Relaxed point defects in PtZn2O4 (P21/m)

Each is one defect in a periodic cell, named by the atoms that it adds and removes. Nearby atoms may have rearranged, and its site needn't be the most stable one. Unless it was free, the lattice is the bulk crystal's, which may come from another functional.

Pt in place of one O atom (O63Pt17Zn32, charge +2), loosely relaxed in r2SCAN:
112
Lattice="6.0484 0 8.5304 6.0823 0 -8.512 0 12.1043 0" pbc="T T T"
O 6.219 0.019 -6.549
O 6.22 6.011 -6.535
O 6.163 3.033 -6.315
O 6.217 9.068 -6.3
Zn 4.61 0.081 -5.31
Zn 4.604 5.968 -5.314
O 7.528 1.546 -4.489
O 7.62 4.448 -4.395
O 7.518 7.677 -4.368
O 7.522 10.434 -4.39
Pt 6.074 9.061 -4.324
Pt 6.158 3.031 -4.243
O 4.594 7.645 -4.176
O 4.602 10.498 -4.18
O 4.703 1.648 -4.129
Zn 3.143 3.043 -4.131
O 4.714 4.427 -4.111
Zn 7.443 11.97 -3.277
Zn 7.558 6.12 -3.21
O 6.587 3.09 -2.303
Pt 4.544 7.547 -2.155
Pt 10.565 7.561 -2.164
O 3.186 9.052 -2.235
O 5.937 9.065 -2.248
O 9.226 9.099 -2.22
Pt 4.53 10.578 -2.154
Pt 10.563 10.637 -2.158
Zn 4.391 1.501 -2.127
O 3.158 3.03 -2.117
Zn 10.531 4.541 -2.097
Zn 4.389 4.556 -2.118
O 3.133 6.128 -2.064
O 9.195 6.08 -2.103
O 3.142 12.013 -2.088
Pt 8.29 2 -2.037
O 5.937 6.073 -1.995
O 5.896 12.056 -1.988
O 9.103 12.101 -2.047
Zn 1.532 3.042 -1.12
Zn 1.504 9.074 -1.059
Zn 7.598 9.083 -1.001
Zn 6.479 3.075 -0.377
O 4.732 1.51 -0.08
O 4.824 4.457 -0.098
O 10.614 4.648 -0.076
O 4.607 7.427 -0.127
O 10.656 7.452 -0.137
O 4.59 10.681 -0.127
O 10.663 10.697 -0.125
O 1.475 1.384 0.007
O 10.643 1.37 -0.04
Pt 6.093 6.049 0.032
Zn 2.996 6.143 -0.015
Zn 9.094 6.07 0.014
O 1.428 7.45 0.004
O 1.468 10.701 -0.014
Zn 3.028 12.062 -0.027
Pt 6.062 12.078 0.047
O 1.469 4.66 0.08
O 7.532 7.454 0.05
O 7.536 10.705 0.066
Zn 9.116 12.059 0.105
O 7.542 4.658 0.21
O 7.469 1.396 0.253
Zn 10.539 3.024 0.993
Zn 4.635 9.064 1.108
Zn 10.7 9.064 1.105
Zn 4.415 2.997 1.168
O 2.925 0.088 2.023
O 2.945 5.949 2.025
Zn 1.653 10.5 2.026
O 6.2 0.025 2.072
Pt 1.495 1.488 2.057
Pt 1.518 4.555 2.104
O 6.209 6.017 2.062
O 9.006 5.997 2.132
Zn 1.635 7.63 2.058
Zn 7.727 7.647 2.087
O 3.026 9.057 2.097
O 9.114 9.078 2.128
Zn 7.718 10.502 2.1
O 8.993 0.055 2.165
O 2.831 3.016 2.222
Pt 7.621 4.572 2.224
O 6.201 9.074 2.23
Pt 7.602 1.483 2.252
O 6.209 3.028 2.296
O 8.957 3.024 2.287
Zn 4.524 0.072 3.197
Zn 4.534 5.978 3.208
Zn 2.99 9.066 4.096
Zn 9.074 9.073 4.12
O 7.58 4.462 4.247
O 7.495 7.722 4.172
Pt 6.038 9.085 4.202
O 7.504 10.44 4.179
O 7.587 1.644 4.284
Zn 3.092 2.986 4.334
Pt 6.095 3.052 4.345
O 4.548 7.659 4.326
O 4.541 10.512 4.328
O 4.656 1.658 4.362
O 4.586 4.381 4.378
Zn 7.562 6.183 5.324
Zn 7.58 11.995 5.309
O 5.946 3.113 6.324
O 5.86 9.09 6.264
Zn 4.688 1.587 6.446
O 5.9 6.116 6.47
O 5.925 12.059 6.469
Pt 6.029 6.048 8.491
Pt 6.052 12.082 8.489

Pt in place of one O atom (O63Pt17Zn32, charge +4), loosely relaxed in r2SCAN:
112
Lattice="6.0484 0 8.5304 6.0823 0 -8.512 0 12.1043 0" pbc="T T T"
O 6.246 0.03 -6.491
O 6.235 5.995 -6.514
Pt 7.634 1.488 -6.319
O 6.222 9.031 -6.31
O 6.195 3.027 -6.249
Zn 4.601 0.064 -5.292
Zn 4.608 5.971 -5.323
O 7.54 10.338 -4.45
O 7.514 7.65 -4.376
O 7.619 4.417 -4.316
Pt 6.058 9.017 -4.341
O 7.552 1.568 -4.212
O 4.646 1.662 -4.154
Zn 3.103 3.046 -4.153
Pt 6.11 3.029 -4.22
O 4.56 7.636 -4.184
O 4.586 10.474 -4.18
O 4.678 4.415 -4.13
Zn 7.574 6.151 -3.164
Zn 7.443 11.512 -3.058
O 6.35 2.877 -2.254
O 5.919 9.061 -2.258
Pt 4.521 7.539 -2.163
O 3.161 9.042 -2.234
O 9.251 9.116 -2.238
Pt 4.494 10.561 -2.153
Zn 4.343 1.513 -2.141
Pt 7.98 1.711 -2.145
O 3.083 3.026 -2.135
Zn 4.314 4.564 -2.133
O 3.105 6.133 -2.063
O 9.24 6.082 -2.101
O 3.118 12.017 -2.08
O 5.921 6.062 -2.007
O 5.866 12.016 -2.029
O 9.098 12.023 -2.019
Zn 1.503 3.063 -1.074
Zn 1.525 9.088 -1.024
Zn 7.599 9.074 -1.003
Zn 6.414 3.242 -0.372
O 4.654 1.474 -0.09
O 4.787 4.486 -0.097
O 10.652 4.639 -0.069
O 4.6 7.439 -0.137
O 10.68 7.457 -0.14
O 4.618 10.71 -0.112
O 10.733 10.681 -0.141
Pt 0.016 0.007 -0.004
Pt 6.063 0.013 -0.02
O 10.618 1.382 -0.049
O 7.486 1.515 -0.044
Zn 3.01 6.142 0.004
Pt 6.088 6.081 0.013
Zn 9.126 6.083 0.012
O 1.446 7.456 0.02
O 7.539 7.458 0.034
O 1.487 10.744 0.009
O 7.535 10.742 0.009
Zn 3.045 12.09 0.007
O 1.486 4.663 0.135
Zn 9.178 11.956 0.135
O 1.455 1.439 0.19
O 7.57 4.708 0.183
Zn 10.586 3.03 1.02
Zn 4.405 2.98 1.148
Zn 10.708 9.045 1.11
Zn 4.647 9.069 1.093
O 6.225 0.097 1.995
O 6.231 6.047 2.04
Zn 1.669 10.48 2.015
O 2.954 0.087 2.085
O 9.004 0.087 2.118
Pt 7.641 1.535 2.134
O 2.963 5.943 2.053
O 9.017 6.02 2.117
Zn 1.656 7.619 2.058
Zn 7.74 7.672 2.07
O 3.043 9.048 2.073
O 9.1 9.13 2.086
Zn 7.686 10.533 2.081
O 8.977 3.063 2.25
Pt 1.536 4.549 2.154
Pt 7.634 4.599 2.199
O 6.207 9.095 2.22
O 2.867 3.021 2.269
O 6.217 3.051 2.252
Zn 4.585 0.093 3.207
Zn 4.584 6.012 3.187
O 7.545 1.61 4.131
O 7.504 7.735 4.147
Zn 3.027 9.012 4.059
Zn 9.069 9.082 4.087
O 7.503 10.463 4.147
O 7.569 4.452 4.214
Pt 6.051 9.099 4.192
Pt 6.087 3.045 4.323
Zn 3.142 3.125 4.308
O 4.577 7.665 4.326
O 4.562 10.53 4.32
O 4.587 1.698 4.417
O 4.637 4.423 4.408
Zn 7.562 6.199 5.296
Zn 7.578 11.983 5.306
O 5.939 3.079 6.308
Pt 4.511 7.576 6.347
O 5.878 9.124 6.262
Pt 4.531 10.636 6.341
Zn 4.574 4.61 6.432
Zn 4.639 1.57 6.473
O 5.946 6.154 6.49
O 5.949 12.079 6.496
Pt 6.054 6.057 8.513

Pt in place of one O atom (O63Pt17Zn32, charge -2), loosely relaxed in r2SCAN:
112
Lattice="6.0484 0 8.5304 6.0823 0 -8.512 0 12.1043 0" pbc="T T T"
O 6.255 0.069 -6.526
O 6.171 6.043 -6.43
Pt 7.58 4.583 -6.276
O 6.212 9.024 -6.311
O 6.214 3.025 -6.201
Zn 4.632 0.096 -5.324
Zn 4.539 5.985 -5.243
O 7.585 10.491 -4.43
O 7.587 7.709 -4.342
Pt 6.154 9.097 -4.298
O 7.502 1.602 -4.196
O 7.512 4.441 -4.242
O 4.658 7.666 -4.159
O 4.67 10.524 -4.189
O 4.58 1.634 -4.13
Zn 3.022 2.971 -4.073
Pt 6.028 3.012 -4.142
Zn 9.058 2.983 -4.055
O 4.53 4.369 -4.118
Zn 7.524 6.171 -3.169
Zn 7.602 11.973 -3.178
O 6.301 9.436 -2.323
O 5.829 3.02 -2.164
Pt 10.576 7.562 -2.155
O 3.255 9.075 -2.233
O 9.262 9.093 -2.246
Pt 4.647 10.575 -2.162
O 9.065 3.015 -2.05
Zn 4.365 4.511 -2.065
Zn 10.38 4.498 -2.054
O 9.18 6.136 -2.087
Pt 4.518 7.49 -2.147
O 3.163 11.916 -2.075
O 9.237 12.044 -2.081
Zn 4.448 1.458 -2.036
Zn 10.484 1.589 -2.03
O 2.864 2.672 -1.981
O 2.562 5.389 -1.981
O 5.918 6.01 -2
O 5.989 12.096 -1.985
Zn 1.35 3.943 -1.596
Zn 7.44 2.997 -1.08
Zn 1.584 9.088 -1.073
Zn 7.64 9.071 -0.99
Pt 1.799 1.789 -0.376
Zn 2.99 6.088 -0.083
O 4.578 7.395 -0.092
O 10.6 7.485 -0.132
O 4.713 10.629 -0.125
O 10.625 10.64 -0.131
Pt 0.044 0.036 -0.027
O 4.655 1.316 0.019
O 10.663 1.391 0.005
O 4.55 4.649 -0.017
O 10.63 4.694 0.031
Pt 6.046 6.019 0.014
Zn 9.076 6.049 0.032
O 7.531 7.413 0.042
O 1.454 7.475 0.008
O 1.477 10.685 0.016
Pt 6.138 12.067 0.034
Zn 9.158 12.079 0.044
O 7.525 4.626 0.128
Pt 12.085 6.109 0.07
O 7.635 10.699 0.093
Zn 3.123 11.887 0.083
O 7.569 1.386 0.156
O 1.393 4.743 0.262
Zn 4.425 2.985 0.989
Zn 10.655 3.029 1.033
Zn 4.659 9.003 1.092
Zn 10.696 9.089 1.105
O 6.187 5.993 2.044
Zn 1.614 10.519 2.045
O 6.24 0.007 2.061
O 2.942 0.05 2.11
Pt 1.563 1.524 2.133
O 2.881 6.02 2.114
O 8.964 5.979 2.149
Zn 7.727 7.634 2.07
Zn 1.662 7.657 2.056
O 3.055 9.099 2.09
Zn 7.771 10.51 2.119
O 9.018 0.065 2.152
Pt 7.613 1.489 2.179
O 6.19 2.991 2.21
O 8.951 3.019 2.23
Pt 7.587 4.527 2.158
O 6.226 9.073 2.228
O 9.127 9.05 2.174
O 2.877 3.078 2.3
Zn 4.564 0.094 3.201
Zn 4.516 5.961 3.185
Zn 3.031 9.105 4.088
O 7.5 1.61 4.198
O 7.493 4.415 4.164
O 7.529 7.722 4.167
Pt 6.079 9.089 4.206
Zn 9.134 9.077 4.167
O 7.54 10.45 4.199
Pt 5.984 3.03 4.272
O 4.536 4.402 4.331
O 4.593 7.659 4.325
O 4.606 10.514 4.328
O 4.55 1.648 4.364
Zn 7.5 6.206 5.27
Zn 7.582 12.014 5.386
O 5.824 3.115 6.236
O 5.923 9.069 6.269
Pt 4.528 10.605 6.365
O 5.86 6.102 6.543
O 5.902 12.078 6.483

Pt in place of one O atom (O63Pt17Zn32, charge -4), loosely relaxed in r2SCAN:
112
Lattice="6.0484 0 8.5304 6.0823 0 -8.512 0 12.1043 0" pbc="T T T"
O 6.291 0.052 -6.532
O 6.172 6.041 -6.427
Pt 7.598 4.581 -6.273
O 6.192 9.021 -6.313
O 6.239 3.025 -6.205
Zn 4.694 0.092 -5.338
Zn 4.54 5.995 -5.253
O 7.582 7.688 -4.355
O 7.583 10.487 -4.421
Pt 6.155 9.086 -4.297
O 4.538 4.393 -4.152
O 7.537 4.439 -4.235
O 4.652 7.665 -4.152
O 4.686 10.517 -4.179
O 4.613 1.624 -4.147
Zn 9.048 2.924 -4.065
Zn 3.049 2.965 -4.107
Pt 6.049 3.013 -4.136
O 7.499 1.638 -4.006
Zn 7.524 6.157 -3.174
Zn 7.575 11.99 -3.167
O 9.219 9.031 -2.271
O 6.324 9.397 -2.317
O 5.854 3.052 -2.158
Pt 10.562 7.541 -2.157
O 3.243 9.058 -2.226
O 3.024 2.824 -2.086
Zn 4.346 4.511 -2.083
Zn 10.392 4.498 -2.061
O 9.166 6.115 -2.083
Pt 4.517 7.485 -2.141
Pt 4.654 10.558 -2.144
Pt 10.552 10.572 -2.136
O 3.201 11.916 -2.084
O 9.2 12.031 -2.071
Zn 4.477 1.472 -2.043
Zn 10.495 1.577 -2.016
O 9.11 3.025 -2.033
O 2.551 5.455 -1.972
O 5.926 6.017 -1.999
O 5.978 12.079 -1.964
Zn 1.401 3.956 -1.574
Zn 7.468 2.962 -1.106
Zn 1.573 9.09 -1.077
Zn 7.657 9.076 -0.973
Pt 1.734 1.689 -0.768
Zn 2.992 6.11 -0.078
O 4.59 7.413 -0.08
O 10.586 7.452 -0.132
O 10.436 10.506 -0.143
O 4.685 10.642 -0.104
Pt 0.025 0.009 -0.029
O 4.67 1.343 0.011
O 10.647 1.383 0.016
O 4.544 4.678 -0.023
O 10.635 4.685 0.041
Pt 6.049 6.025 0.011
Zn 9.07 6.025 0.032
O 1.445 7.478 0.014
O 1.479 10.669 0.009
Pt 6.128 12.066 0.047
O 7.578 1.364 0.125
O 7.518 4.617 0.122
Pt 12.087 6.097 0.076
O 7.542 7.411 0.059
O 7.595 10.681 0.13
Zn 3.102 11.96 0.086
Zn 9.16 12.056 0.058
O 1.411 4.747 0.269
Zn 4.421 3.007 0.961
Zn 10.683 3.014 1.039
Zn 4.653 9.034 1.104
Zn 10.661 9.058 1.118
O 6.182 5.996 2.044
Zn 1.616 10.537 2.045
O 2.993 0.027 2.086
O 6.254 0.013 2.072
Pt 1.608 1.528 2.053
O 2.889 6.034 2.114
O 8.96 5.989 2.145
Zn 7.716 7.643 2.083
Zn 1.649 7.661 2.054
O 3.045 9.089 2.099
O 9.044 0.06 2.169
Pt 7.629 1.491 2.179
O 6.192 2.999 2.2
O 8.959 3.032 2.227
Pt 7.585 4.53 2.155
O 9.111 9.047 2.226
O 6.22 9.092 2.246
Zn 7.778 10.53 2.159
O 2.91 3.1 2.263
Zn 4.575 0.091 3.203
Zn 4.513 5.956 3.185
Zn 3.024 9.105 4.091
O 7.493 1.628 4.213
O 7.487 4.435 4.158
O 7.52 7.729 4.175
Pt 6.073 9.104 4.227
Zn 9.117 9.111 4.207
Pt 5.985 3.041 4.269
O 4.521 4.403 4.327
O 4.595 7.65 4.323
O 4.6 10.517 4.325
O 7.521 10.49 4.255
O 4.566 1.645 4.37
Zn 7.475 6.207 5.264
Zn 7.554 0.013 5.484
O 5.842 3.149 6.232
O 5.906 9.044 6.281
O 5.855 6.089 6.547
O 5.819 12.037 6.483

Pt in place of one O atom (O63Pt17Zn32, charge +3, atomic moments summing to 0.9 μB), loosely relaxed in r2SCAN:
112
Lattice="6.0484 0 8.5304 6.0823 0 -8.512 0 12.1043 0" pbc="T T T"
O 6.228 0.018 -6.519
O 6.221 5.998 -6.523
O 6.174 3.017 -6.27
O 6.217 9.04 -6.305
Zn 4.599 0.079 -5.298
Zn 4.598 5.97 -5.317
O 7.526 1.529 -4.369
O 7.629 4.431 -4.359
O 7.514 7.66 -4.367
O 7.528 10.381 -4.423
Pt 6.066 9.036 -4.333
Pt 6.147 3.032 -4.214
O 4.574 7.64 -4.176
O 4.595 10.487 -4.178
O 4.684 1.656 -4.123
Zn 3.133 3.052 -4.15
O 4.713 4.425 -4.11
Zn 7.56 6.131 -3.178
Zn 7.403 11.81 -3.243
O 6.62 3.091 -2.28
O 5.923 9.068 -2.255
Pt 4.53 7.547 -2.153
Pt 10.578 7.566 -2.16
O 3.178 9.056 -2.23
O 9.235 9.098 -2.228
Pt 4.516 10.58 -2.151
Zn 4.329 1.499 -2.138
Pt 8.217 1.85 -2.103
O 3.116 3.037 -2.129
Zn 4.345 4.569 -2.126
Zn 10.604 4.582 -2.089
O 3.115 6.138 -2.061
O 9.217 6.076 -2.102
O 3.114 12.008 -2.077
O 5.919 6.069 -1.998
O 9.086 12.017 -2.05
O 5.873 12.064 -2.015
Zn 1.516 3.051 -1.088
Zn 1.509 9.074 -1.044
Zn 7.593 9.081 -1.006
Zn 6.386 3.128 -0.385
O 4.726 1.531 -0.103
O 4.775 4.489 -0.089
O 10.63 4.639 -0.073
O 4.604 7.441 -0.128
O 10.664 7.449 -0.137
O 4.603 10.708 -0.12
O 10.692 10.684 -0.133
Pt 6.065 -0.001 0.006
O 10.629 1.37 -0.045
Zn 3.007 6.138 -0.001
Pt 6.084 6.063 0.023
Zn 9.099 6.064 0.009
O 1.437 7.449 0.015
O 7.535 7.45 0.037
O 1.472 10.712 0.001
O 7.527 10.721 0.045
Zn 3.029 12.064 -0.006
O 1.468 1.406 0.095
O 7.483 1.456 0.15
O 1.473 4.659 0.111
Zn 9.138 12.005 0.114
O 7.531 4.659 0.194
Zn 10.574 3.023 1.009
Zn 4.641 9.071 1.102
Zn 10.7 9.05 1.107
Zn 4.401 3 1.172
O 2.944 0.087 2.049
O 6.216 0.063 2.027
O 2.95 5.941 2.045
Zn 1.658 10.479 2.02
O 8.999 0.073 2.14
Pt 1.517 1.478 2.123
Pt 1.522 4.554 2.131
O 6.217 6.027 2.05
O 9.009 6.003 2.117
Zn 1.646 7.62 2.061
Zn 7.733 7.656 2.076
O 3.036 9.049 2.089
O 9.107 9.1 2.113
Zn 7.705 10.516 2.09
Pt 7.62 1.513 2.201
Pt 7.623 4.581 2.208
O 6.205 9.082 2.224
O 2.84 3.014 2.256
O 6.209 3.039 2.275
O 8.97 3.043 2.264
Zn 4.561 0.077 3.197
Zn 4.559 6.001 3.199
Zn 3.006 9.04 4.084
Zn 9.07 9.075 4.11
O 7.576 1.626 4.217
O 7.585 4.459 4.229
O 7.5 7.726 4.159
Pt 6.045 9.089 4.195
O 7.502 10.448 4.161
Zn 3.134 3.064 4.319
Pt 6.104 3.05 4.329
O 4.561 7.662 4.329
O 4.552 10.518 4.322
O 4.634 1.678 4.379
O 4.62 4.405 4.392
Zn 7.563 6.19 5.311
Zn 7.568 11.989 5.298
O 5.952 3.101 6.313
O 5.871 9.101 6.262
Pt 4.502 10.622 6.349
Zn 4.686 1.585 6.459
O 5.925 6.135 6.482
O 5.929 12.062 6.483
Pt 6.04 6.051 8.505
Pt 6.056 12.089 8.509

Pt in place of one O atom (O63Pt17Zn32, charge +1, atomic moments summing to 0.9 μB), loosely relaxed in r2SCAN:
112
Lattice="6.0484 0 8.5304 6.0823 0 -8.512 0 12.1043 0" pbc="T T T"
O 6.228 6.013 -6.539
O 6.232 12.1 -6.534
O 6.168 3.016 -6.322
O 6.232 9.067 -6.297
Zn 4.613 0.088 -5.322
Zn 4.611 5.994 -5.337
O 7.504 1.56 -4.463
O 7.579 4.464 -4.401
O 7.532 7.686 -4.373
O 7.544 10.456 -4.36
Pt 6.11 3.051 -4.265
Pt 6.094 9.076 -4.318
O 4.673 4.442 -4.156
O 4.617 7.654 -4.18
O 4.614 10.507 -4.186
O 4.666 1.661 -4.147
Zn 3.11 3.059 -4.111
Zn 7.553 6.128 -3.209
Zn 7.496 12.02 -3.235
O 6.315 3.217 -2.299
Pt 4.553 7.558 -2.156
O 9.258 9.046 -2.231
O 3.207 9.068 -2.24
O 5.947 9.08 -2.248
Pt 4.542 10.594 -2.163
Pt 10.565 10.624 -2.165
Zn 4.387 1.522 -2.128
O 3.144 3.046 -2.103
Zn 10.398 4.423 -2.066
Zn 4.433 4.544 -2.126
O 3.16 6.123 -2.071
O 9.173 6.052 -2.099
O 3.151 12.026 -2.093
O 9.036 0.356 -2.034
Pt 8.258 2.319 -1.996
O 5.939 6.096 -1.989
O 5.904 12.082 -1.992
Zn 1.511 3.012 -1.117
Zn 1.506 9.028 -1.069
Zn 7.635 9.079 -1.029
Zn 6.446 3.08 -0.351
O 4.744 1.528 -0.07
O 4.776 4.5 -0.054
O 10.608 4.639 -0.06
O 4.6 7.445 -0.129
O 10.674 7.432 -0.142
O 4.604 10.695 -0.135
O 10.662 10.699 -0.114
O 1.495 1.366 0.033
O 10.679 1.364 -0.004
Zn 3.026 6.081 -0.019
Pt 6.082 6.069 0.036
Zn 9.095 6.071 0.007
O 1.457 7.401 0.006
O 7.535 7.458 0.044
O 1.48 10.668 -0.019
O 7.553 10.717 0.029
Zn 3.026 12.044 -0.027
Pt 6.076 12.093 0.039
Zn 9.126 12.085 0.045
O 1.472 4.632 0.079
O 7.52 4.669 0.221
O 7.475 1.406 0.254
Zn 10.527 3.016 1.003
Zn 4.645 9.073 1.104
Zn 10.715 9.071 1.089
Zn 4.404 3.003 1.187
O 2.93 0.079 2.033
O 2.941 5.937 2.034
Zn 1.657 7.627 2.046
Zn 1.663 10.493 2.037
O 6.212 0.018 2.065
O 8.992 0.062 2.147
Pt 1.497 1.479 2.077
Pt 1.51 4.544 2.107
O 6.205 6.023 2.063
O 9.001 5.997 2.122
Zn 7.732 7.652 2.082
O 3.041 9.056 2.102
O 9.13 9.072 2.121
Zn 7.736 10.502 2.082
Pt 7.6 1.488 2.25
O 2.82 3.01 2.229
Pt 7.611 4.573 2.233
O 6.217 9.092 2.212
O 6.202 3.032 2.294
O 8.945 3.03 2.294
Zn 4.539 0.032 3.208
Zn 4.532 5.959 3.212
Zn 3.016 9.065 4.108
Zn 9.087 9.063 4.115
O 7.533 7.68 4.16
Pt 6.07 9.044 4.201
O 7.524 10.419 4.176
O 4.644 1.646 4.334
O 7.578 1.629 4.28
Zn 3.087 2.989 4.307
O 7.564 4.459 4.258
O 4.573 7.622 4.316
O 4.58 10.472 4.315
Pt 6.082 3.037 4.352
O 4.582 4.371 4.378
Zn 7.567 11.973 5.315
Zn 7.548 6.169 5.366
O 5.993 8.885 6.23
O 5.921 3.068 6.328
Pt 4.511 7.503 6.337
Zn 4.64 1.542 6.445
O 5.886 6.027 6.474
O 5.939 12.066 6.478
Pt 6.034 6.02 8.483
Pt 6.065 12.067 8.496

Pt in place of one O atom (O63Pt17Zn32, charge -1, atomic moments summing to 0.9 μB), loosely relaxed in r2SCAN:
112
Lattice="6.0484 0 8.5304 6.0823 0 -8.512 0 12.1043 0" pbc="T T T"
O 6.259 0.076 -6.523
O 6.178 6.045 -6.436
Pt 7.589 4.584 -6.287
O 6.207 9.071 -6.29
O 6.221 3.033 -6.217
Zn 4.623 0.078 -5.326
Zn 4.532 5.941 -5.275
O 7.53 10.451 -4.357
O 7.524 4.432 -4.266
O 7.55 7.694 -4.337
Pt 6.097 9.057 -4.299
O 7.53 1.602 -4.223
Pt 6.048 2.999 -4.157
O 4.605 7.624 -4.172
O 4.622 10.488 -4.183
O 4.604 1.617 -4.13
Zn 3.05 2.952 -4.105
Zn 9.092 2.987 -4.067
O 4.549 4.353 -4.114
Zn 7.532 6.146 -3.175
Zn 7.608 12.007 -3.188
O 6.057 9.128 -2.261
O 5.878 2.981 -2.174
Pt 10.569 7.567 -2.15
O 3.204 9.051 -2.228
O 9.241 9.092 -2.239
Pt 4.588 10.551 -2.158
O 9.101 3.018 -2.063
Zn 10.415 4.499 -2.053
O 9.181 6.129 -2.09
Pt 4.496 7.47 -2.149
O 3.185 11.957 -2.099
O 9.233 12.057 -2.086
Zn 4.465 1.463 -2.037
Zn 10.525 1.599 -2.033
O 2.909 2.77 -1.982
Zn 4.411 4.431 -2.038
O 2.744 5.617 -2.008
O 5.903 6.001 -2.004
O 5.979 12.018 -1.998
Zn 1.464 4.054 -1.627
Zn 7.487 2.984 -1.078
Zn 1.543 9.097 -1.044
Zn 7.615 9.062 -1.011
Pt 1.778 1.818 -0.394
O 4.582 7.404 -0.095
O 10.601 7.49 -0.126
O 4.678 10.631 -0.125
O 10.627 10.648 -0.13
Pt 0.045 0.042 -0.024
O 4.654 1.315 0.011
O 10.662 1.393 -0.006
O 4.551 4.64 -0.002
O 10.635 4.703 0.024
Pt 6.046 6.011 0.017
Zn 9.076 6.047 0.025
Zn 3.014 6.096 0.023
O 7.523 7.404 0.03
O 1.453 7.486 0.033
O 1.487 10.701 0.027
Pt 6.126 12.053 0.024
Zn 9.152 12.077 0.031
O 7.562 1.369 0.148
O 7.516 4.617 0.134
Pt 12.087 6.12 0.069
O 7.614 10.68 0.057
Zn 3.109 11.928 0.094
O 1.413 4.769 0.231
Zn 4.447 2.973 1.008
Zn 10.659 3.032 1.015
Zn 4.64 9.027 1.112
Zn 10.689 9.1 1.105
O 6.234 0.009 2.049
O 6.189 5.994 2.041
O 2.939 0.052 2.134
O 9.014 0.053 2.138
Pt 1.567 1.531 2.119
O 2.884 6.027 2.137
O 8.958 5.978 2.136
Zn 7.716 7.635 2.06
Zn 1.646 7.668 2.073
O 3.038 9.103 2.112
Zn 1.616 10.538 2.081
Zn 7.757 10.511 2.1
Pt 7.614 1.482 2.172
O 6.195 2.987 2.219
O 8.953 3.017 2.221
Pt 7.589 4.526 2.16
O 6.214 9.08 2.229
O 9.113 9.05 2.157
O 2.884 3.08 2.296
Zn 4.574 0.099 3.215
Zn 4.526 5.968 3.199
Zn 3.01 9.098 4.105
Zn 9.095 9.078 4.144
O 7.521 1.615 4.194
O 7.519 4.429 4.18
O 7.51 7.728 4.154
Pt 6.062 9.097 4.208
O 7.523 10.458 4.192
Pt 6.014 3.041 4.285
O 4.564 4.409 4.341
O 4.579 7.664 4.331
O 4.586 10.517 4.333
O 4.586 1.656 4.378
Zn 7.473 6.204 5.253
Zn 7.577 12.02 5.374
O 5.914 3.164 6.251
O 5.908 9.076 6.272
Pt 4.516 10.612 6.367
O 5.876 6.118 6.542
O 5.903 12.073 6.484

Pt in place of one O atom (O63Pt17Zn32, charge -3, atomic moments summing to 0.9 μB), loosely relaxed in r2SCAN:
112
Lattice="6.0484 0 8.5304 6.0823 0 -8.512 0 12.1043 0" pbc="T T T"
O 6.288 0.063 -6.511
O 6.163 6.04 -6.428
Pt 7.58 4.582 -6.255
O 6.205 9.026 -6.311
O 6.22 3.028 -6.183
Zn 4.675 0.104 -5.341
Zn 4.528 5.989 -5.244
O 7.585 10.489 -4.42
O 7.581 7.71 -4.34
Pt 6.146 9.099 -4.3
O 7.519 4.448 -4.221
O 4.652 7.668 -4.163
O 4.669 10.528 -4.192
O 4.596 1.632 -4.139
O 7.492 1.627 -4.07
Zn 3.036 2.972 -4.106
Pt 6.033 3.021 -4.126
O 4.525 4.386 -4.127
Zn 9.053 2.955 -4.035
Zn 7.516 6.173 -3.164
Zn 7.6 11.982 -3.169
O 9.256 9.076 -2.273
O 6.296 9.425 -2.32
Pt 4.509 7.489 -2.151
Pt 10.572 7.554 -2.159
O 3.244 9.075 -2.239
Pt 4.638 10.575 -2.167
O 2.935 2.755 -2.07
O 5.836 3.029 -2.147
Zn 4.337 4.496 -2.067
Zn 10.389 4.495 -2.05
O 9.176 6.131 -2.088
O 3.163 11.922 -2.087
O 9.239 12.035 -2.079
Zn 4.449 1.46 -2.045
Zn 10.501 1.58 -2.015
O 9.088 3.017 -2.027
O 2.55 5.431 -1.977
O 5.907 6.008 -2
O 5.982 12.085 -1.98
Zn 1.365 3.952 -1.608
Zn 7.451 2.986 -1.081
Zn 1.58 9.09 -1.068
Zn 7.665 9.078 -0.999
Pt 1.892 1.872 -0.412
O 10.524 10.55 -0.161
Zn 2.978 6.088 -0.075
O 4.57 7.396 -0.09
O 10.584 7.473 -0.139
O 4.707 10.635 -0.128
Pt 0.062 0.039 -0.018
O 4.678 1.314 0.008
O 10.668 1.394 0.014
O 4.537 4.657 -0.016
O 10.627 4.689 0.037
Pt 6.04 6.016 0.012
Zn 9.069 6.038 0.03
O 7.527 7.412 0.034
O 1.444 7.475 0.013
O 1.498 10.68 0.015
Pt 6.147 12.061 0.035
O 7.517 4.623 0.122
Pt 12.075 6.104 0.073
O 7.633 10.687 0.101
Zn 3.113 11.912 0.08
Zn 9.186 12.06 0.052
O 7.584 1.373 0.152
O 1.385 4.737 0.275
Zn 4.369 2.979 0.967
Zn 10.673 3.022 1.038
Zn 4.649 9.013 1.085
Zn 10.686 9.076 1.099
O 6.177 5.991 2.043
Zn 1.617 10.53 2.047
O 2.973 0.041 2.105
O 6.256 0.003 2.06
Pt 1.59 1.531 2.141
O 2.876 6.025 2.121
O 8.952 5.978 2.145
Zn 7.715 7.635 2.063
Zn 1.65 7.659 2.059
O 3.049 9.092 2.091
Zn 7.781 10.511 2.122
O 9.029 0.064 2.162
Pt 7.619 1.487 2.175
O 6.187 2.985 2.199
O 8.948 3.024 2.223
Pt 7.575 4.523 2.151
O 9.121 9.038 2.185
O 6.219 9.078 2.225
O 2.892 3.1 2.337
Zn 4.582 0.094 3.194
Zn 4.51 5.951 3.187
Zn 3.03 9.109 4.083
O 7.497 1.608 4.191
O 7.485 4.422 4.155
O 7.522 7.718 4.159
Pt 6.072 9.085 4.204
Zn 9.128 9.081 4.171
O 7.531 10.452 4.203
Pt 5.986 3.031 4.265
O 4.536 4.399 4.339
O 4.591 7.65 4.321
O 4.614 10.516 4.312
O 4.561 1.641 4.37
Zn 7.475 6.206 5.264
Zn 7.559 12.026 5.4
O 5.836 3.119 6.228
O 5.921 9.056 6.266
Pt 4.518 10.592 6.359
O 5.85 6.093 6.545
O 5.887 12.064 6.486
